Relaxed surfaces of ScSe3 (Cmcm)

Miller indices refer to the conventional cell with roughly a = 3.8 Å, b = 24.8 Å, c = 3.8 Å. A slab's termination, or an adsorbate's site, needn't be the most stable one. Unless it was free, the lattice is the bulk crystal's, which may come from another functional.

A (010) slab (2 Sc and 6 Se atoms), relaxed in RPBE:
8
Lattice="3.8146 0 0 0 3.8103 0 0 0 23.0462" pbc="T T F"
Se 2.861 0 7.347
Se 0.954 1.905 7.347
Sc 2.861 1.905 9.647
Se 0.954 0 10.495
Se 2.861 1.905 12.551
Sc 0.954 0 13.399
Se 2.861 0 15.699
Se 0.954 1.905 15.699

A (010) slab with H added as an adsorbate (1 H, 4 Sc and 12 Se atoms), relaxed in RPBE with the first 8 atoms held:
17
Lattice="3.8146 3.8103 0 -3.8146 3.8103 0 0 0 23.0462" pbc="T T F"
Se 0.954 1.905 6.097
Se -0.954 3.81 6.097
Se 2.861 3.81 6.097
Se 0.954 5.715 6.097
Sc -0.954 1.905 8.397
Sc -0.954 5.715 8.397
Se -2.861 3.81 9.245
Se 0.954 3.81 9.245
Se -0.953 1.971 11.344
Se -0.953 5.649 11.344
Sc -3.013 3.81 12.131
Sc 1.109 3.81 12.123
Se 0.955 1.908 14.444
Se 2.865 3.81 14.424
Se 0.955 5.712 14.444
Se -0.954 3.81 14.452
H -0.951 3.81 15.94

A (010) slab with H added as an adsorbate (1 H, 4 Sc and 12 Se atoms), relaxed in RPBE with the first 8 atoms held:
17
Lattice="3.8146 3.8103 0 -3.8146 3.8103 0 0 0 23.0462" pbc="T T F"
Se 0.954 1.905 6.097
Se -0.954 3.81 6.097
Se 2.861 3.81 6.097
Se 0.954 5.715 6.097
Sc -0.954 1.905 8.397
Sc -0.954 5.715 8.397
Se -2.861 3.81 9.245
Se 0.954 3.81 9.245
Se -0.925 1.932 11.347
Se -0.984 5.688 11.316
Sc 1.021 3.889 12.076
Sc -2.919 3.745 12.191
Se 2.735 3.7 14.433
Se 0.842 5.604 14.432
Se 0.778 1.827 14.475
Se -1.036 3.656 14.5
H -2.018 4.735 15.451

A (010) slab with OH added as an adsorbate (1 H, 1 O, 4 Sc and 12 Se atoms), relaxed in RPBE with the first 8 atoms held:
18
Lattice="3.8146 3.8103 0 -3.8146 3.8103 0 0 0 23.0462" pbc="T T F"
Se 0.954 1.905 6.097
Se -0.954 3.81 6.097
Se 2.861 3.81 6.097
Se 0.954 5.715 6.097
Sc -0.954 1.905 8.397
Sc -0.954 5.715 8.397
Se -2.861 3.81 9.245
Se 0.954 3.81 9.245
Se -1.005 5.787 11.279
Se -0.905 1.842 11.502
Sc -2.759 3.77 12.053
Sc 0.782 3.941 12.275
Se -1.165 4.074 14.275
Se 0.616 6.077 14.389
Se 2.432 4.118 14.635
Se 1.363 3.113 16.517
O 2.583 3.463 17.848
H -0.601 6.528 17.832

A (010) slab with OH added as an adsorbate (1 H, 1 O, 4 Sc and 12 Se atoms), relaxed in RPBE with the first 8 atoms held:
18
Lattice="3.8146 3.8103 0 -3.8146 3.8103 0 0 0 23.0462" pbc="T T F"
Se 0.954 1.905 6.097
Se -0.954 3.81 6.097
Se 2.861 3.81 6.097
Se 0.954 5.715 6.097
Sc -0.954 1.905 8.397
Sc -0.954 5.715 8.397
Se -2.861 3.81 9.245
Se 0.954 3.81 9.245
Se -0.963 5.803 11.313
Se -0.943 1.839 11.504
Sc -2.712 3.834 12.084
Sc 0.798 3.866 12.129
Se -0.977 4.188 14.453
Se 0.88 6.152 14.483
Se 1.013 2.376 14.574
Se 2.868 4.333 14.722
O 2.924 4.385 16.583
H 2.364 3.633 16.867

A (010) slab (4 Sc and 12 Se atoms), relaxed in RPBE with the first 8 atoms held:
16
Lattice="3.8146 3.8103 0 -3.8146 3.8103 0 0 0 23.0462" pbc="T T F"
Se 0.954 1.905 6.097
Se -0.954 3.81 6.097
Se 2.861 3.81 6.097
Se 0.954 5.715 6.097
Sc -0.954 1.905 8.397
Sc -0.954 5.715 8.397
Se -2.861 3.81 9.245
Se 0.954 3.81 9.245
Se -0.954 1.906 11.301
Se -0.953 5.714 11.305
Sc -2.86 3.813 12.147
Sc 0.953 3.813 12.147
Se 0.952 1.908 14.462
Se -0.954 3.81 14.465
Se 2.86 3.813 14.465
Se 0.955 5.717 14.463

A (010) slab with C added as an adsorbate (1 C, 4 Sc and 12 Se atoms), relaxed in RPBE with the first 8 atoms held:
17
Lattice="3.8146 3.8103 0 -3.8146 3.8103 0 0 0 23.0462" pbc="T T F"
Se 0.954 1.905 6.097
Se -0.954 3.81 6.097
Se 2.861 3.81 6.097
Se 0.954 5.715 6.097
Sc -0.954 1.905 8.397
Sc -0.954 5.715 8.397
Se -2.861 3.81 9.245
Se 0.954 3.81 9.245
Se -0.954 5.728 11.282
Se -0.954 1.851 11.409
Sc -2.75 3.795 12.173
Sc 0.843 3.795 12.173
Se 2.861 3.208 14.048
Se -0.954 3.532 14.174
C 2.861 4.09 15.686
Se 0.465 0.702 16.775
Se 1.443 4.512 16.775

A (010) slab with C added as an adsorbate (1 C, 4 Sc and 12 Se atoms), relaxed in RPBE with the first 8 atoms held:
17
Lattice="3.8146 3.8103 0 -3.8146 3.8103 0 0 0 23.0462" pbc="T T F"
Se 0.954 1.905 6.097
Se -0.954 3.81 6.097
Se 2.861 3.81 6.097
Se 0.954 5.715 6.097
Sc -0.954 1.905 8.397
Sc -0.954 5.715 8.397
Se -2.861 3.81 9.245
Se 0.954 3.81 9.245
Se -0.952 1.904 11.255
Se -0.958 5.716 11.576
Sc -2.858 3.799 12.132
Sc 0.956 3.824 12.129
Se 0.784 1.909 14.224
Se 1.108 5.715 14.255
C -0.965 1.92 15.047
Se -0.784 1.951 16.898
Se 1.02 5.776 17.909
